Relaxed surfaces of Nb3Ir5 (Amm2)

Miller indices refer to the conventional cell with roughly a = 4.5 Å, b = 5.7 Å, c = 9.7 Å. A slab's termination, or an adsorbate's site, needn't be the most stable one. Unless it was free, the lattice is the bulk crystal's, which may come from another functional.

A (122) slab (25 Ir and 15 Nb atoms), relaxed in r2SCAN with the first 8 atoms held:
40
Lattice="5.5992 0 0 2.7955 10.2665 0 0 0 23.677" pbc="T T F"
Ir 1.357 1.584 11.719
Nb 4.124 1.591 11.707
Nb 2.803 6.746 11.666
Ir 5.526 6.74 11.676
Ir 2.826 3.995 12.01
Nb 5.704 4.016 11.971
Ir 4.224 9.128 12.011
Ir 7.024 9.127 12.011
Nb 1.326 3.889 7.42
Ir 3.997 3.946 7.548
Ir 2.732 9.106 7.526
Nb 5.549 9.099 7.515
Nb 2.986 6.509 7.689
Ir 4.219 1.15 7.819
Ir 1.368 1.174 7.823
Ir 5.644 6.191 7.791
Nb 6.969 7.81 9.529
Nb 2.821 2.717 9.566
Ir 5.555 2.78 9.555
Ir 4.202 7.865 9.569
Nb 0.073 0.053 9.837
Ir 1.462 5.091 9.851
Ir 4.23 5.142 9.883
Ir 5.628 10.216 9.876
Nb 5.616 0.424 13.795
Ir 2.729 0.502 13.834
Nb 4.185 5.561 13.846
Ir 6.934 5.589 13.852
Ir 1.45 2.879 14.142
Ir 4.25 2.858 14.178
Ir 2.812 7.984 14.171
Nb 5.69 8.067 14.159
Ir 2.776 4.552 15.867
Ir 6.865 9.635 15.943
Nb 5.689 4.191 15.969
Ir 5.779 1.512 16.153
Nb 2.849 1.744 16.159
Ir 4.343 6.697 16.153
Ir 6.955 6.848 16.174
Nb 3.92 9.244 16.242

A (011) slab (15 Ir and 9 Nb atoms), relaxed in r2SCAN with the first 8 atoms held:
24
Lattice="4.524 0 0 0 5.5992 0 0 0 27.7897" pbc="T T F"
Ir 0 1.371 12.242
Ir 0 4.171 12.241
Ir 2.262 2.868 13.074
Nb 2.262 5.591 13.062
Nb 0 2.691 14.622
Ir 0 5.569 14.666
Ir 2.262 1.439 15.548
Nb 2.262 4.271 15.535
Ir 0 4.23 7.55
Ir 0 1.332 7.6
Ir 2.262 0.1 8.164
Nb 2.262 2.867 8.225
Ir 0 2.758 9.829
Nb 0 5.481 9.8
Nb 2.262 1.408 10.657
Ir 2.262 4.194 10.686
Ir 0 1.389 17.104
Ir 0 4.17 17.111
Ir 2.262 0.094 17.884
Nb 2.262 2.79 17.931
Nb 0 5.422 19.419
Ir 0 2.624 19.587
Ir 2.262 4.391 20.262
Nb 2.262 1.587 20.4

A (001) slab (15 Ir and 9 Nb atoms), relaxed in r2SCAN with the first 8 atoms held:
24
Lattice="4.524 0 0 0 5.6033 0 0 0 27.6104" pbc="T T F"
Ir 2.262 1.373 12.238
Ir 2.262 4.23 12.238
Ir 0 0 12.949
Nb 0 2.802 12.859
Nb 2.262 0 14.589
Nb 2.262 2.802 14.684
Ir 0 1.4 15.373
Ir 0 4.203 15.373
Ir 2.262 1.446 7.511
Ir 2.262 4.157 7.511
Nb 0 0 8.05
Ir 0 2.802 8.141
Nb 2.262 0 9.779
Nb 2.262 2.802 9.779
Ir 0 1.394 10.522
Ir 0 4.209 10.522
Ir 2.262 1.411 17.09
Ir 2.262 4.192 17.09
Ir 0 2.802 17.731
Nb 0 0 17.765
Nb 2.262 2.802 19.362
Nb 2.262 0 19.795
Ir 0 1.401 20.047
Ir 0 4.202 20.047

A (100) slab (15 Ir and 9 Nb atoms), relaxed in r2SCAN with the first 8 atoms held:
24
Lattice="5.5992 0 0 -2.7955 4.8514 0 0 0 26.09" pbc="T T F"
Ir 0.073 1.608 11.914
Nb 2.796 1.62 11.914
Nb -1.32 3.999 11.914
Ir 1.447 3.986 11.914
Ir 2.773 0.016 14.176
Nb 5.495 0.06 14.176
Ir 1.375 2.441 14.176
Ir 4.174 2.441 14.176
Nb -1.2 3.929 7.3
Ir 0.094 1.498 7.449
Ir 1.553 4.022 7.449
Nb 2.789 1.624 7.522
Ir 2.759 0.008 9.64
Nb 5.517 0.048 9.632
Ir 1.347 2.458 9.625
Ir 4.174 2.457 9.64
Ir 0.07 1.592 16.449
Nb 2.805 1.615 16.437
Ir 1.459 3.996 16.449
Nb -1.312 3.994 16.473
Ir 2.745 0.05 18.612
Nb 5.469 0.075 18.643
Ir 1.429 2.41 18.591
Ir 4.131 2.448 18.612

A (111) slab (20 Ir and 12 Nb atoms), relaxed in r2SCAN with the first 12 atoms held:
32
Lattice="5.5992 0 0 2.7955 6.6334 0 0 0 27.4541" pbc="T T F"
Ir 4.224 4.871 11.793
Ir 7.024 4.87 11.793
Ir 1.357 0.909 12.394
Nb 4.124 0.919 12.385
Ir 2.826 3.097 13.447
Nb 5.704 3.13 13.417
Nb 2.803 5.813 14.007
Ir 5.526 5.804 14.016
Ir 1.428 1.323 15.102
Ir 4.229 1.322 15.102
Nb 4.124 4.004 15.694
Ir 6.956 3.995 15.703
Ir 8.189 6.233 7.625
Nb 5.445 6.439 7.626
Ir 1.297 1.737 8.592
Ir 4.188 1.754 8.58
Nb 6.985 4.288 8.852
Ir 4.219 4.492 9.086
Nb 2.822 6.614 10.117
Ir 5.599 6.601 10.158
Nb 2.781 2.736 10.727
Ir 5.516 2.747 10.756
Nb 5.676 6.26 16.738
Ir 2.833 6.154 16.811
Nb 5.632 2.167 17.285
Ir 2.74 2.311 17.313
Ir 4.302 4.328 18.42
Ir 6.985 4.404 18.421
Ir 3.997 0.498 18.96
Nb 1.175 0.11 19.187
Ir 5.794 2.46 19.795
Nb 2.914 2.636 19.845

A (211) slab (25 Ir and 15 Nb atoms), relaxed in r2SCAN with the first 16 atoms held:
40
Lattice="5.5992 0 0 -0.0081 10.7056 0 0 0 24.3778" pbc="T T F"
Nb 2.9 6.363 10.446
Ir 0.022 6.323 10.465
Ir 1.357 0.171 10.838
Nb 4.124 0.183 10.832
Ir 1.425 4.124 11.49
Ir 4.224 4.124 11.49
Nb 0 8.733 11.837
Ir 2.723 8.722 11.842
Ir 2.826 1.926 12.515
Nb 0.105 1.966 12.496
Nb 1.32 6.492 12.882
Ir 4.153 6.48 12.888
Ir 1.42 10.433 13.54
Ir 4.221 10.432 13.541
Nb 2.803 4.336 13.887
Ir 5.526 4.325 13.892
Ir 1.417 2.129 7.558
Ir 4.17 2.129 7.611
Ir 2.635 6.676 7.937
Nb 5.479 6.906 7.98
Ir 2.886 0.036 8.529
Nb 0.077 0.085 8.513
Nb 1.422 4.503 8.576
Ir 4.267 4.623 8.813
Ir 4.164 8.523 9.397
Ir 1.42 8.55 9.383
Nb 2.8 2.413 9.833
Ir 5.544 2.436 9.813
Nb 2.886 8.307 14.532
Ir 0.043 8.2 14.554
Nb 3.916 2.013 15.041
Ir 1.154 2.081 15.079
Ir 4.203 6.04 15.574
Ir 1.444 6.054 15.613
Nb -0.003 10.527 15.824
Ir 2.671 10.479 15.957
Ir 2.896 3.91 16.42
Nb 0.088 3.989 16.448
Ir 4.164 8.497 16.826
Nb 1.24 8.162 16.948

A (233) slab (40 Ir and 24 Nb atoms), relaxed in r2SCAN with the first 26 atoms held:
64
Lattice="5.5992 0 0 -0.0081 16.6836 0 0 0 25.2935" pbc="T T F"
Ir 1.425 5.1 10.669
Ir 4.224 5.1 10.669
Nb 1.32 7.846 10.717
Ir 4.153 7.838 10.728
Ir 0.022 10.191 11.326
Nb 2.9 10.217 11.29
Nb 0 12.964 11.337
Ir 2.723 12.957 11.346
Ir 1.357 1.337 12.043
Nb 4.124 1.344 12.033
Ir 1.42 15.282 11.984
Ir 4.221 15.281 11.985
Nb 0.105 3.715 12.605
Ir 2.826 3.69 12.641
Nb 2.803 6.463 12.652
Ir 5.526 6.456 12.662
Ir 1.425 8.78 13.3
Ir 4.224 8.78 13.3
Nb 1.32 11.526 13.348
Ir 4.153 11.518 13.359
Nb 2.9 13.897 13.921
Ir 0.022 13.872 13.957
Nb 0 16.644 13.968
Ir 2.723 16.637 13.977
Ir 1.428 2.278 14.615
Ir 4.229 2.278 14.616
Ir 5.375 15.834 7.646
Nb 2.619 16.045 7.598
Ir 4.18 1.452 8.14
Nb 1.334 4.189 8.078
Ir 1.295 1.477 8.171
Ir 3.981 4.213 8.208
Ir 0.025 6.417 8.748
Nb 2.928 6.712 8.723
Ir 2.721 9.306 8.835
Nb 5.543 9.3 8.817
Nb 4.168 14.132 9.209
Ir 4.168 11.544 9.41
Ir 1.411 11.559 9.424
Ir 1.4 14.383 9.397
Ir 2.797 16.646 10.043
Nb 0.026 16.682 9.993
Nb 2.793 2.768 10.077
Ir 5.531 2.812 10.083
Ir 1.328 5.022 14.67
Nb 4.169 4.995 14.66
Nb 0.061 7.428 15.279
Ir 2.808 7.352 15.297
Nb 2.834 10.038 15.263
Ir 5.548 10.189 15.265
Ir 4.198 12.477 15.928
Ir 4.064 15.264 15.937
Ir 1.502 12.411 15.955
Nb 1.121 14.901 16.17
Ir 0.142 0.716 16.447
Nb 2.839 0.919 16.453
Ir 2.766 3.727 16.534
Nb 0.07 3.387 16.587
Ir 4.328 5.822 17.096
Ir 1.34 5.957 17.131
Ir 1.218 8.72 17.238
Nb 3.909 8.339 17.554
Ir 3.001 10.819 17.645
Nb 0.11 10.971 17.672

A (133) slab (35 Ir and 21 Nb atoms), relaxed in r2SCAN with the first 24 atoms held:
56
Lattice="5.5992 0 0 2.7955 14.413 0 0 0 24.7464" pbc="T T F"
Nb 2.803 6.935 10.447
Ir 4.224 9.342 10.436
Ir 7.024 9.341 10.436
Ir 5.526 6.931 10.459
Ir 2.826 4.265 11.196
Nb 5.704 4.28 11.154
Ir 1.357 1.839 11.265
Nb 4.124 1.843 11.253
Nb 2.803 11.195 11.97
Ir 5.526 11.191 11.981
Ir 4.224 13.602 11.958
Ir 7.024 13.601 11.959
Ir 2.826 8.525 12.719
Nb 5.704 8.54 12.677
Ir 1.357 6.099 12.788
Nb 4.124 6.103 12.776
Ir 2.731 1.038 13.504
Nb 5.607 1.042 13.493
Ir 1.428 3.449 13.481
Ir 4.229 3.448 13.482
Ir 2.826 12.785 14.242
Nb 5.704 12.8 14.2
Nb 4.124 10.363 14.298
Ir 6.956 10.359 14.311
Ir 2.7 12.866 7.525
Nb 5.525 12.879 7.525
Ir 1.356 0.799 7.568
Ir 4.22 0.78 7.603
Nb 2.987 10.365 8.069
Nb 6.891 7.741 8.18
Ir 5.632 10.07 8.22
Ir 3.999 7.804 8.299
Nb 2.715 2.719 8.931
Ir 5.474 2.73 8.923
Ir 1.351 5.093 8.994
Ir 4.215 5.075 8.994
Nb 0.078 0.016 9.679
Ir 4.2 11.995 9.739
Nb 6.966 11.96 9.712
Ir 5.609 14.388 9.693
Nb 5.605 5.266 14.991
Ir 2.71 5.352 15.012
Ir 4.238 7.722 15.034
Ir 7.034 7.73 14.999
Ir 4.115 0.259 15.747
Nb 2.959 2.599 15.677
Ir 5.795 2.606 15.823
Nb 3.961 14.395 16.028
Ir 4.333 11.838 16.413
Ir 6.959 11.971 16.404
Ir 2.767 9.655 16.464
Nb 5.663 9.333 16.592
Nb 2.862 6.988 17.144
Ir 5.744 6.649 17.191
Ir 3.867 4.516 17.264
Nb 1.239 4.347 17.433

A (104) slab (25 Ir and 15 Nb atoms), relaxed in r2SCAN with the first 10 atoms held:
40
Lattice="5.6033 0 0 -2.8016 10.2649 0 0 0 23.8664" pbc="T T F"
Nb 0 1.189 10.067
Ir 1.402 2.858 11.742
Ir 4.202 2.858 11.742
Nb 0 8.032 11.663
Ir 2.802 7.99 11.743
Nb 2.802 5.221 12.12
Ir 1.373 0.055 12.184
Ir 4.23 0.055 12.184
Nb 0 5.177 12.203
Nb 2.802 1.755 13.8
Ir 2.802 0.028 7.596
Nb 0 0.248 7.598
Ir -1.386 5.199 7.602
Ir 1.386 5.199 7.602
Nb 2.802 7.387 7.813
Ir 1.454 2.367 7.92
Ir 4.15 2.367 7.92
Nb 0 7.571 7.956
Nb 0 4.014 9.512
Ir -1.417 9.108 9.594
Ir 1.417 9.108 9.594
Ir 2.802 4.041 9.669
Nb 2.802 1.231 9.969
Ir -1.436 6.355 10.012
Ir 1.436 6.355 10.012
Ir 0 1.744 13.845
Ir -1.396 6.846 13.844
Ir 1.396 6.846 13.844
Nb 2.802 9.145 14.241
Ir 1.404 4.064 14.336
Ir 4.199 4.064 14.336
Nb 0 9.191 14.413
Ir 0 5.736 15.944
Nb 2.802 5.818 15.93
Ir 1.356 0.571 15.963
Ir 4.247 0.571 15.963
Nb 0 3.068 16.273
Ir -1.402 8.035 16.331
Ir 1.402 8.035 16.331
Nb 2.802 2.602 16.392

A (126) slab (40 Ir and 24 Nb atoms), relaxed in r2SCAN with the first 24 atoms held:
64
Lattice="9.7028 0 0 4.8491 9.4712 0 0 0 24.7891" pbc="T T F"
Nb 0.06 0.031 10.638
Ir 4.868 0.008 10.713
Ir 2.439 4.744 10.712
Ir 7.291 4.743 10.713
Nb 6.472 2.162 11.402
Ir 8.836 6.884 11.448
Ir 1.608 2.14 11.475
Nb 3.998 6.874 11.48
Nb 9.763 4.353 11.975
Ir 12.142 9.065 12.049
Ir 4.868 4.33 12.05
Ir 7.291 9.065 12.05
Nb 6.472 6.484 12.739
Ir 3.987 1.734 12.786
Nb 8.851 1.725 12.817
Ir 11.311 6.462 12.812
Nb 9.763 8.675 13.313
Ir 2.442 3.916 13.387
Ir 7.293 3.916 13.387
Ir 4.868 8.651 13.387
Nb 1.622 1.335 14.076
Ir 6.462 1.312 14.149
Ir 3.987 6.056 14.123
Nb 8.851 6.046 14.154
Nb 8.687 3.392 7.597
Nb 6.211 8.035 7.631
Ir 11.2 8.153 7.63
Ir 4.031 3.46 7.669
Ir 9.684 0.924 8.127
Ir 12.105 5.608 8.144
Ir 7.278 5.684 8.106
Nb 4.992 0.901 8.155
Nb 1.67 2.954 8.732
Ir 6.51 3.007 8.746
Nb 8.994 7.561 8.669
Ir 3.996 7.777 8.719
Ir 2.498 0.32 9.247
Nb 4.868 5.296 9.189
Ir 7.294 0.442 9.386
Ir 9.713 5.04 9.384
Ir 8.821 2.547 10.135
Nb 3.981 2.571 10.114
Ir 6.5 7.325 10.142
Nb 11.316 7.304 10.132
Nb 4.928 3.522 14.598
Ir 9.733 3.501 14.708
Ir 7.292 8.201 14.667
Ir 12.143 8.251 14.662
Nb 11.304 5.664 15.408
Ir 8.847 0.971 15.451
Ir 6.327 5.646 15.603
Nb 3.941 0.816 15.684
Ir 2.397 3.145 16.097
Ir 7.32 3.071 16.075
Ir 9.755 7.841 16.058
Nb 4.864 7.959 16.055
Nb 6.617 0.382 16.647
Ir 1.535 0.529 16.733
Ir 8.7 5.349 16.656
Nb 4.036 5.131 16.882
Ir 4.932 2.686 17.049
Nb 9.748 2.775 17.129
Ir 12.375 7.279 17.218
Ir 7.36 7.577 17.159

A (115) slab (35 Ir and 21 Nb atoms), relaxed in r2SCAN with the first 24 atoms held:
56
Lattice="7.2016 0 0 -3.504 10.0468 0 0 0 26.0092" pbc="T T F"
Ir -0.309 2.685 10.787
Nb -2.083 7.683 10.797
Ir 2.18 1.556 10.977
Ir 0.428 6.58 10.977
Ir 1.827 4.196 11.619
Nb 0.097 9.27 11.564
Nb 4.36 3.141 11.747
Ir 2.607 8.121 11.825
Nb 5.781 0.719 12.496
Ir 4.05 5.769 12.485
Ir -0.662 4.639 12.675
Ir -2.413 9.663 12.675
Nb 0.759 2.306 13.263
Ir -1.015 7.279 13.318
Nb 1.518 6.224 13.445
Ir 3.269 1.157 13.524
Nb 2.939 3.802 14.194
Ir 1.208 8.852 14.184
Ir 5.45 2.7 14.373
Ir 3.698 7.722 14.374
Ir 6.849 0.316 15.016
Nb 5.119 5.389 14.961
Nb -1.324 9.307 15.144
Ir 0.427 4.24 15.222
Nb 3.402 1.431 7.575
Ir 1.813 6.53 7.576
Ir 6.02 0.575 7.722
Ir 4.346 5.489 7.773
Nb 5.72 3.201 8.237
Ir 4.006 8.117 8.31
Ir 1.001 1.974 8.418
Nb -0.703 7.033 8.437
Nb 0.922 4.607 8.92
Ir -0.961 9.632 9.027
Ir 3.303 3.428 9.293
Ir 1.511 8.541 9.31
Ir 4.667 1.099 9.917
Nb 2.963 6.198 9.924
Nb -0.006 0.082 10.053
Ir -1.686 5.016 10.128
Ir 1.804 1.855 15.937
Nb 0.066 6.827 15.904
Ir 4.344 0.777 16.003
Ir 2.615 5.794 16.052
Nb 2.26 8.474 16.626
Ir 4.002 3.439 16.704
Nb -0.723 2.37 16.966
Ir -2.438 7.323 16.972
Ir -0.966 4.934 17.578
Nb -2.721 9.831 17.634
Ir 1.582 3.849 17.742
Ir -0.222 8.917 17.696
Nb 3.063 1.557 18.177
Ir 1.077 6.523 18.251
Ir 5.597 0.407 18.421
Nb 3.659 5.396 18.354

A (233) slab (40 Ir and 24 Nb atoms), relaxed in r2SCAN with the first 24 atoms held:
64
Lattice="5.5992 0 0 -0.0081 16.6836 0 0 0 24.6663" pbc="T T F"
Nb 2.9 10.217 10.642
Ir 0.022 10.191 10.678
Nb 0 12.964 10.689
Ir 2.723 12.957 10.699
Ir 1.42 15.282 11.337
Ir 4.221 15.281 11.337
Ir 1.357 1.337 11.396
Nb 4.124 1.344 11.385
Nb 0.105 3.715 11.958
Ir 2.826 3.69 11.994
Nb 2.803 6.463 12.004
Ir 5.526 6.456 12.014
Ir 1.425 8.78 12.653
Ir 4.224 8.78 12.652
Nb 1.32 11.526 12.7
Ir 4.153 11.518 12.711
Ir 0.022 13.872 13.309
Nb 2.9 13.897 13.273
Nb 0 16.644 13.32
Ir 2.723 16.637 13.33
Ir 1.428 2.278 13.968
Ir 4.229 2.278 13.968
Ir 1.357 5.017 14.027
Nb 4.124 5.024 14.016
Nb 1.381 4.242 7.425
Ir 4.213 1.527 7.606
Ir 1.415 1.577 7.573
Ir 4.01 4.261 7.567
Nb 2.984 6.779 8.025
Ir 0.068 6.406 8.081
Ir 2.742 9.341 8.187
Nb 5.564 9.349 8.19
Nb 4.107 14.271 8.7
Ir 1.413 11.577 8.77
Ir 4.16 11.608 8.778
Ir 1.23 14.403 8.861
Nb 0.116 0.095 9.317
Ir 2.894 16.619 9.253
Nb 2.818 2.785 9.43
Ir 5.567 2.831 9.398
Ir 1.459 5.071 10.007
Ir 4.228 5.119 10.043
Nb 1.37 7.802 10.035
Ir 4.22 7.857 10.06
Nb 0.087 7.416 14.638
Nb 2.829 10.07 14.612
Ir 5.534 10.144 14.635
Ir 2.807 7.36 14.653
Ir 4.245 12.456 15.246
Ir 1.454 12.387 15.269
Nb 1.182 15.131 15.476
Ir 3.884 15.22 15.522
Ir 0.064 0.75 15.81
Nb 2.858 1.018 15.852
Nb 0.077 3.433 15.94
Ir 2.762 3.722 15.895
Ir 4.324 5.808 16.46
Ir 1.345 5.965 16.493
Ir 1.252 8.735 16.619
Nb 3.911 8.296 16.887
Ir 2.988 10.802 17.087
Nb 0.05 11.026 17.128
Nb 2.878 13.384 17.231
Ir 0.021 13.673 17.191
